Relaxed surfaces of Mg2AlLiF8 (P-421m)

Miller indices refer to the conventional cell with roughly a = 4.5 Å, c = 12.0 Å. A slab's termination, or an adsorbate's site, needn't be the most stable one. Unless it was free, the lattice is the bulk crystal's, which may come from another functional.

A (110) slab (6 Al, 48 F, 6 Li and 12 Mg atoms), relaxed in r2SCAN:
72
Lattice="6.4662 0 0 0 11.8765 0 0 0 24.3853" pbc="T T F"
F 4.85 3.979 7.231
F 1.617 0.829 7.65
F 1.617 9.466 7.64
F 1.617 6.711 7.81
Mg 1.617 11.181 8.742
F 3.477 8.054 8.841
F 6.222 8.054 8.841
Al 1.617 8.202 8.814
F 3.589 11.148 8.813
F 6.11 11.148 8.813
F 3.624 2.39 8.933
F 6.075 2.39 8.933
Al 4.85 3.684 8.889
Mg 4.85 0.721 9.031
Li 1.617 1.951 9.003
F 3.59 5.169 9.027
F 6.11 5.169 9.027
Mg 4.85 6.727 9.018
Mg 1.617 5.254 9.062
Li 4.85 9.782 9.056
F 1.617 9.425 10.09
F 1.617 6.818 10.232
F 1.617 0.642 10.272
F 1.617 3.829 10.368
F 4.85 3.809 10.729
F 4.85 0.742 10.913
F 4.85 6.733 10.987
F 4.85 9.439 10.952
Mg 1.617 0.622 12.193
Li 4.85 2.106 12.193
F 0.388 2.418 12.193
F 2.846 2.418 12.193
Al 1.617 3.671 12.193
F 0.398 5.126 12.193
F 2.835 5.126 12.193
Mg 4.85 5.072 12.193
Mg 1.617 6.788 12.193
F 0.174 8.062 12.193
F 3.059 8.062 12.193
Al 4.85 8.188 12.193
Li 1.617 9.74 12.193
F 0.296 11.054 12.193
F 2.937 11.054 12.193
Mg 4.85 11.151 12.193
F 4.85 6.733 13.398
F 4.85 9.439 13.433
F 4.85 0.742 13.472
F 4.85 3.809 13.656
F 1.617 3.829 14.017
F 1.617 0.642 14.114
F 1.617 6.818 14.153
F 1.617 9.425 14.295
Mg 1.617 5.254 15.323
Li 4.85 9.782 15.33
Mg 4.85 0.721 15.354
Li 1.617 1.951 15.383
F 3.59 5.169 15.358
F 6.11 5.169 15.358
Mg 4.85 6.727 15.367
F 3.624 2.39 15.453
F 6.075 2.39 15.453
Al 4.85 3.684 15.496
F 3.477 8.054 15.544
F 6.222 8.054 15.544
Al 1.617 8.202 15.571
F 3.589 11.148 15.572
F 6.11 11.148 15.572
Mg 1.617 11.181 15.643
F 1.617 6.711 16.575
F 1.617 0.829 16.735
F 1.617 9.466 16.745
F 4.85 3.979 17.154

A (110) slab with CO added as an adsorbate (6 Al, 1 C, 48 F, 6 Li, 12 Mg and 1 O atoms), relaxed in r2SCAN with the first 48 atoms held:
74
Lattice="6.4662 0 0 0 11.8765 0 0 0 24.3853" pbc="T T F"
F 4.85 3.979 5.981
F 1.617 0.829 6.4
F 1.617 9.466 6.39
F 1.617 6.711 6.56
Mg 1.617 11.181 7.492
Al 4.85 3.684 7.639
F 3.477 8.054 7.591
F 6.222 8.054 7.591
Al 1.617 8.202 7.564
F 3.589 11.148 7.563
F 6.11 11.148 7.563
F 3.624 2.39 7.683
F 6.075 2.39 7.683
Mg 4.85 0.721 7.781
Li 1.617 1.951 7.753
F 3.59 5.169 7.777
F 6.11 5.169 7.777
Mg 1.617 5.254 7.812
Mg 4.85 6.727 7.768
Li 4.85 9.782 7.806
F 1.617 9.425 8.84
F 1.617 0.642 9.022
F 1.617 6.818 8.982
F 1.617 3.829 9.118
F 4.85 3.809 9.479
F 4.85 0.742 9.663
F 4.85 6.733 9.737
F 4.85 9.439 9.702
Mg 1.617 0.622 10.943
Li 4.85 2.106 10.943
F 0.388 2.418 10.943
F 2.846 2.418 10.943
Al 1.617 3.671 10.943
F 0.398 5.126 10.943
F 2.835 5.126 10.943
Mg 4.85 5.072 10.943
Mg 1.617 6.788 10.943
F 0.174 8.062 10.943
F 3.059 8.062 10.943
Al 4.85 8.188 10.943
Li 1.617 9.74 10.943
F 0.296 11.054 10.943
F 2.937 11.054 10.943
Mg 4.85 11.151 10.943
F 4.85 6.733 12.148
F 4.85 0.742 12.222
F 4.85 9.439 12.183
F 4.85 3.809 12.406
F 1.616 3.825 12.766
F 1.616 0.637 12.859
F 1.616 6.786 12.931
F 1.617 9.419 13.03
Mg 4.85 0.736 14.1
Li 1.618 1.998 14.056
F 3.609 5.177 14.124
F 6.09 5.175 14.127
Mg 4.85 6.743 14.1
Li 4.849 9.792 14.08
F 3.627 2.398 14.196
F 6.07 2.398 14.199
Al 4.849 3.701 14.244
Mg 1.617 5.191 14.173
F 3.48 8.067 14.293
F 6.219 8.068 14.293
Al 1.617 8.197 14.306
F 3.588 11.168 14.34
F 6.111 11.168 14.341
Mg 1.616 11.207 14.401
F 1.616 6.739 15.351
F 1.617 0.9 15.46
F 1.617 9.48 15.475
F 4.845 3.935 15.923
C 1.626 3.853 16.159
O 1.633 3.486 17.214

A (110) slab with CO added as an adsorbate (6 Al, 1 C, 48 F, 6 Li, 12 Mg and 1 O atoms), relaxed in r2SCAN with the first 48 atoms held:
74
Lattice="6.4662 0 0 0 11.8765 0 0 0 24.3853" pbc="T T F"
F 4.85 3.979 5.981
F 1.617 0.829 6.4
F 1.617 9.466 6.39
F 1.617 6.711 6.56
Mg 1.617 11.181 7.492
Al 4.85 3.684 7.639
F 3.477 8.054 7.591
F 6.222 8.054 7.591
Al 1.617 8.202 7.564
F 3.589 11.148 7.563
F 6.11 11.148 7.563
F 3.624 2.39 7.683
F 6.075 2.39 7.683
Mg 4.85 0.721 7.781
Li 1.617 1.951 7.753
F 3.59 5.169 7.777
F 6.11 5.169 7.777
Mg 1.617 5.254 7.812
Mg 4.85 6.727 7.768
Li 4.85 9.782 7.806
F 1.617 9.425 8.84
F 1.617 0.642 9.022
F 1.617 6.818 8.982
F 1.617 3.829 9.118
F 4.85 3.809 9.479
F 4.85 0.742 9.663
F 4.85 6.733 9.737
F 4.85 9.439 9.702
Mg 1.617 0.622 10.943
Li 4.85 2.106 10.943
F 0.388 2.418 10.943
F 2.846 2.418 10.943
Al 1.617 3.671 10.943
F 0.398 5.126 10.943
F 2.835 5.126 10.943
Mg 4.85 5.072 10.943
Mg 1.617 6.788 10.943
F 0.174 8.062 10.943
F 3.059 8.062 10.943
Al 4.85 8.188 10.943
Li 1.617 9.74 10.943
F 0.296 11.054 10.943
F 2.937 11.054 10.943
Mg 4.85 11.151 10.943
F 4.85 6.733 12.148
F 4.85 0.742 12.222
F 4.85 9.439 12.183
F 4.85 3.809 12.406
F 1.616 3.83 12.766
F 1.615 0.638 12.862
F 1.616 6.793 12.925
F 1.617 9.422 13.035
Mg 4.85 0.73 14.099
Li 1.618 1.99 14.074
F 3.606 5.172 14.126
F 6.091 5.171 14.131
Mg 4.849 6.738 14.104
Li 4.851 9.786 14.081
F 3.626 2.386 14.188
F 6.069 2.388 14.193
Al 4.847 3.691 14.245
Mg 1.615 5.211 14.156
F 3.481 8.065 14.292
F 6.219 8.064 14.292
Al 1.617 8.199 14.311
F 3.589 11.161 14.336
F 6.112 11.161 14.338
Mg 1.617 11.196 14.397
F 1.617 6.738 15.345
F 1.618 0.877 15.474
F 1.617 9.477 15.481
O 1.619 3.847 15.86
F 4.839 3.917 15.921
C 1.628 3.289 16.851
